Relaxed point defects in Sr3Sn2Se5 (P1)

Each is one defect in a periodic cell, named by the atoms that it adds and removes. Nearby atoms may have rearranged, and its site needn't be the most stable one. Unless it was free, the lattice is the bulk crystal's, which may come from another functional.

One Se vacancy (Se29Sn12Sr18), relaxed in r2SCAN+rVV10:
59
Lattice="6.2213 8.7441 -0.0021 9.3152 10.9387 10.9434 24.8397 8.7505 -0.0093" pbc="T T T"
Se 9.288 4.484 0.018
Se 27.923 13.304 0.07
Sn 9.15 6.384 2.131
Se 6.382 6.525 2.143
Sr 9.318 10.914 2.082
Sr 15.54 10.909 2.133
Sr 21.748 10.908 2.134
Se 12.435 10.962 2.082
Se 18.64 10.979 2.113
Se 24.85 10.981 2.083
Sn 27.871 15.171 2.111
Se 12.589 6.636 2.239
Se 25.035 15.367 2.193
Sn 21.687 15.278 2.297
Se 15.506 13.19 4.216
Se 21.747 13.214 4.222
Se 27.967 13.157 4.229
Sn 12.595 8.578 4.299
Se 15.357 8.64 4.251
Sr 12.43 13.089 4.321
Sr 24.871 13.097 4.327
Se 9.15 8.8 4.356
Sr 18.63 13.078 4.35
Sn 24.986 17.399 4.375
Sn 31.195 17.455 4.396
Se 27.752 17.602 4.461
Sn 9.288 10.799 6.431
Sr 15.53 15.314 6.438
Se 12.452 15.376 6.387
Se 18.655 15.394 6.386
Se 24.858 15.378 6.42
Sr 21.757 15.288 6.497
Sr 27.957 15.281 6.49
Sn 27.891 19.556 6.515
Se 31.441 19.626 6.454
Se 25.156 19.732 6.59
Sn 15.143 10.991 6.79
Sn 12.634 12.613 8.391
Se 15.307 13.074 8.643
Se 15.552 17.506 8.636
Se 27.954 17.551 8.642
Sn 18.796 12.957 8.694
Sr 18.631 17.478 8.661
Sr 24.842 17.509 8.664
Sr 31.068 17.508 8.65
Se 21.714 17.558 8.678
Se 33.924 21.887 8.709
Se 27.722 21.929 8.751
Sn 31.194 21.862 8.822
Se 18.66 19.748 10.7
Se 24.855 19.77 10.768
Se 31.064 19.755 10.794
Se 31.037 24.005 10.81
Sr 15.501 15.321 10.869
Sr 21.717 15.348 10.919
Sr 21.745 19.703 10.912
Sr 27.959 19.732 10.892
Sr 34.154 19.716 10.876
Sr 34.148 24.088 10.878
